Relaxed surfaces of SnAl8O14 (C2/m)

Miller indices refer to the conventional cell with roughly a = 28.4 Å, b = 3.0 Å, c = 11.4 Å, beta = 106.3°. A slab's termination, or an adsorbate's site, needn't be the most stable one. Unless it was free, the lattice is the bulk crystal's, which may come from another functional.

A (100) slab with H added as an adsorbate (Al32HO56Sn4, net moment 1 μB), relaxed in r2SCAN with the first 28 atoms held:
93
Lattice="5.9219 0 0 0 11.4165 0 0 0 26.2382" pbc="T T F"
O 2.958 2.995 5.928
O 5.919 2.995 5.928
O 2.958 5.466 5.939
O 5.919 5.467 5.939
O 2.958 11.183 5.93
O 5.919 11.183 5.931
O 2.958 8.717 5.986
O 5.919 8.717 5.986
Al 1.477 4.25 6.153
Al 4.438 4.25 6.153
Al 1.478 9.94 6.19
Al 4.439 9.94 6.19
Al 2.958 1.38 6.712
Al 5.919 1.38 6.713
Al 2.958 7.084 6.787
Al 5.919 7.084 6.787
O 1.478 1.37 7.73
O 4.438 1.37 7.73
O 1.478 7.053 7.752
O 4.439 7.053 7.752
O 1.478 4.229 7.96
O 4.439 4.229 7.96
O 1.478 10.005 7.998
O 4.439 10.005 7.998
Al 2.958 4.327 8.881
Al 5.919 4.328 8.881
Al 2.958 9.857 8.923
Al 5.919 9.857 8.923
O 2.958 8.322 9.663
O 5.919 8.322 9.663
O 2.958 2.785 9.751
O 5.919 2.786 9.751
O 2.958 5.796 9.786
O 5.919 5.796 9.786
Al 1.478 7.206 9.754
Al 4.439 7.206 9.754
Sn 1.478 1.444 9.861
Sn 4.439 1.444 9.861
O 2.958 11.355 9.91
O 5.919 11.356 9.909
O 1.477 6.896 11.557
O 4.439 6.896 11.557
Al 2.958 5.795 11.703
Al 5.919 5.793 11.701
O 1.478 1.079 11.8
O 4.438 1.079 11.8
O 1.48 4.484 11.907
O 4.436 4.484 11.907
Al 2.958 11.208 12.026
Al 5.919 11.209 12.03
O 1.476 10.099 12.176
O 4.44 10.099 12.176
Sn 1.479 4.106 13.844
Sn 4.437 4.106 13.844
O 2.958 5.655 13.801
O 5.919 5.65 13.792
O 2.958 2.733 14.006
O 5.919 2.741 13.987
Al 1.484 9.779 13.964
Al 4.433 9.779 13.964
O 2.958 11.186 13.956
O 5.919 11.19 13.957
O 2.958 8.671 14.086
O 5.919 8.679 14.126
Al 2.958 7.124 14.809
Al 5.919 7.106 14.804
Al 2.958 1.217 14.89
Al 5.919 1.234 14.875
O 1.467 1.296 15.843
O 4.448 1.296 15.843
O 1.477 6.982 15.755
O 4.439 6.982 15.755
O 1.493 9.949 16.004
O 4.424 9.949 16.004
O 1.47 4.182 16.063
O 4.446 4.182 16.063
Al 5.919 9.762 16.867
Al 2.958 4.245 17.033
Al 2.959 9.919 16.99
Al 5.919 4.184 17.066
Al 1.556 1.429 17.63
Al 4.359 1.429 17.629
Al 1.483 7.031 17.566
Al 4.433 7.031 17.566
O 2.958 0.144 17.85
O 2.958 5.834 17.841
O 5.918 5.8 17.848
O 5.919 8.241 17.775
O 2.958 8.288 17.779
O 5.919 2.502 17.853
O 2.958 2.637 17.859
O 5.917 11.353 17.957
H 5.916 11.151 18.913

A (100) slab with H added as an adsorbate (Al32HO56Sn4, net moment 1 μB), relaxed in r2SCAN with the first 28 atoms held:
93
Lattice="5.9219 0 0 0 11.4165 0 0 0 26.2382" pbc="T T F"
O 2.958 2.995 5.928
O 5.919 2.995 5.928
O 2.958 5.466 5.939
O 5.919 5.467 5.939
O 2.958 11.183 5.93
O 5.919 11.183 5.931
O 2.958 8.717 5.986
O 5.919 8.717 5.986
Al 1.477 4.25 6.153
Al 4.438 4.25 6.153
Al 1.478 9.94 6.19
Al 4.439 9.94 6.19
Al 2.958 1.38 6.712
Al 5.919 1.38 6.713
Al 2.958 7.084 6.787
Al 5.919 7.084 6.787
O 1.478 1.37 7.73
O 4.438 1.37 7.73
O 1.478 7.053 7.752
O 4.439 7.053 7.752
O 1.478 4.229 7.96
O 4.439 4.229 7.96
O 1.478 10.005 7.998
O 4.439 10.005 7.998
Al 2.958 4.327 8.881
Al 5.919 4.328 8.881
Al 2.958 9.857 8.923
Al 5.919 9.857 8.923
O 2.958 8.322 9.662
O 5.919 8.322 9.661
O 2.958 2.786 9.754
O 5.919 2.786 9.754
O 2.958 5.796 9.786
O 5.919 5.796 9.787
Al 1.478 7.206 9.751
Al 4.439 7.206 9.751
Sn 1.478 1.443 9.862
Sn 4.439 1.443 9.862
O 2.958 11.356 9.909
O 5.919 11.356 9.908
O 1.477 6.902 11.557
O 4.439 6.902 11.557
Al 2.958 5.8 11.7
Al 5.919 5.8 11.701
O 1.477 1.069 11.8
O 4.439 1.069 11.8
O 1.481 4.493 11.906
O 4.435 4.493 11.906
Al 2.958 11.198 12.022
Al 5.919 11.197 12.022
O 1.476 10.088 12.167
O 4.439 10.088 12.167
Sn 1.48 4.101 13.839
Sn 4.437 4.1 13.838
O 5.919 5.647 13.804
O 2.958 5.654 13.816
O 2.959 2.728 13.979
O 5.92 2.735 13.952
Al 1.48 9.763 13.954
Al 4.435 9.763 13.954
O 2.958 11.167 13.951
O 5.919 11.17 13.96
O 2.957 8.654 14.083
O 5.918 8.657 14.089
Al 2.958 7.117 14.817
Al 5.919 7.107 14.805
Al 2.958 1.212 14.87
Al 5.919 1.236 14.854
O 1.473 1.3 15.805
O 4.443 1.3 15.805
O 1.469 6.994 15.783
O 4.448 6.995 15.783
O 1.484 9.89 16.007
O 4.429 9.891 16.007
O 1.471 4.183 16.067
O 4.448 4.182 16.066
Al 5.918 10.011 16.894
Al 2.96 4.095 17.034
Al 2.957 9.855 16.982
Al 5.921 4.162 17.068
Al 1.482 1.302 17.615
Al 4.434 1.301 17.614
Al 1.56 6.902 17.57
Al 4.358 6.906 17.571
O 2.957 0.049 17.83
O 5.918 0.097 17.845
O 2.96 5.708 17.848
O 5.92 5.851 17.837
O 2.957 8.193 17.789
O 2.959 2.509 17.853
O 5.92 2.547 17.859
O 5.915 8.402 17.923
H 5.919 8.592 18.879

A (100) slab with H added as an adsorbate (Al32HO56Sn4, net moment 1 μB), relaxed in r2SCAN with the first 28 atoms held:
93
Lattice="5.9219 0 0 0 11.4165 0 0 0 26.2382" pbc="T T F"
O 2.958 2.995 5.928
O 5.919 2.995 5.928
O 2.958 5.466 5.939
O 5.919 5.467 5.939
O 2.958 11.183 5.93
O 5.919 11.183 5.931
O 2.958 8.717 5.986
O 5.919 8.717 5.986
Al 1.477 4.25 6.153
Al 4.438 4.25 6.153
Al 1.478 9.94 6.19
Al 4.439 9.94 6.19
Al 2.958 1.38 6.712
Al 5.919 1.38 6.713
Al 2.958 7.084 6.787
Al 5.919 7.084 6.787
O 1.478 1.37 7.73
O 4.438 1.37 7.73
O 1.478 7.053 7.752
O 4.439 7.053 7.752
O 1.478 4.229 7.96
O 4.439 4.229 7.96
O 1.478 10.005 7.998
O 4.439 10.005 7.998
Al 2.958 4.327 8.881
Al 5.919 4.328 8.881
Al 2.958 9.857 8.923
Al 5.919 9.857 8.923
Al 1.478 7.207 9.749
Al 4.439 7.207 9.749
O 2.958 8.322 9.66
O 5.919 8.322 9.661
O 2.958 2.785 9.753
O 5.919 2.784 9.752
O 2.958 5.797 9.784
O 5.919 5.797 9.784
Sn 1.478 1.441 9.862
Sn 4.438 1.441 9.862
O 2.958 11.354 9.91
O 5.919 11.353 9.912
O 1.478 6.903 11.554
O 4.438 6.903 11.554
Al 2.958 5.801 11.696
Al 5.919 5.802 11.698
O 1.477 1.073 11.802
O 4.439 1.073 11.802
O 1.477 4.494 11.902
O 4.44 4.494 11.902
Al 2.958 11.202 12.034
Al 5.919 11.199 12.03
O 1.48 10.093 12.182
O 4.436 10.093 12.182
Sn 1.479 4.109 13.836
Sn 4.438 4.11 13.835
O 2.958 5.655 13.801
O 5.919 5.658 13.803
O 2.959 2.743 13.968
O 5.92 2.745 13.992
Al 1.476 9.777 13.975
Al 4.439 9.777 13.975
O 2.958 11.185 13.966
O 5.919 11.18 13.957
O 2.957 8.665 14.111
O 5.919 8.667 14.1
Al 2.958 7.109 14.812
Al 5.919 7.118 14.811
Al 2.958 1.241 14.874
Al 5.919 1.223 14.874
O 1.477 1.322 15.814
O 4.44 1.322 15.814
O 1.471 6.972 15.781
O 4.444 6.972 15.78
O 1.47 9.924 16.009
O 4.445 9.924 16.01
O 1.483 4.21 16.075
O 4.436 4.211 16.075
Al 2.957 9.96 16.94
Al 5.921 4.045 17.002
Al 5.919 9.9 16.969
Al 2.96 4.204 17.091
Al 1.484 1.297 17.624
Al 4.433 1.297 17.624
Al 1.556 7.156 17.563
Al 4.358 7.158 17.562
O 2.958 0.102 17.839
O 5.919 0.065 17.844
O 5.918 8.222 17.772
O 2.957 8.357 17.783
O 5.92 2.509 17.873
O 2.959 2.566 17.86
O 2.959 5.879 17.853
O 5.92 5.687 17.983
H 5.917 5.525 18.947
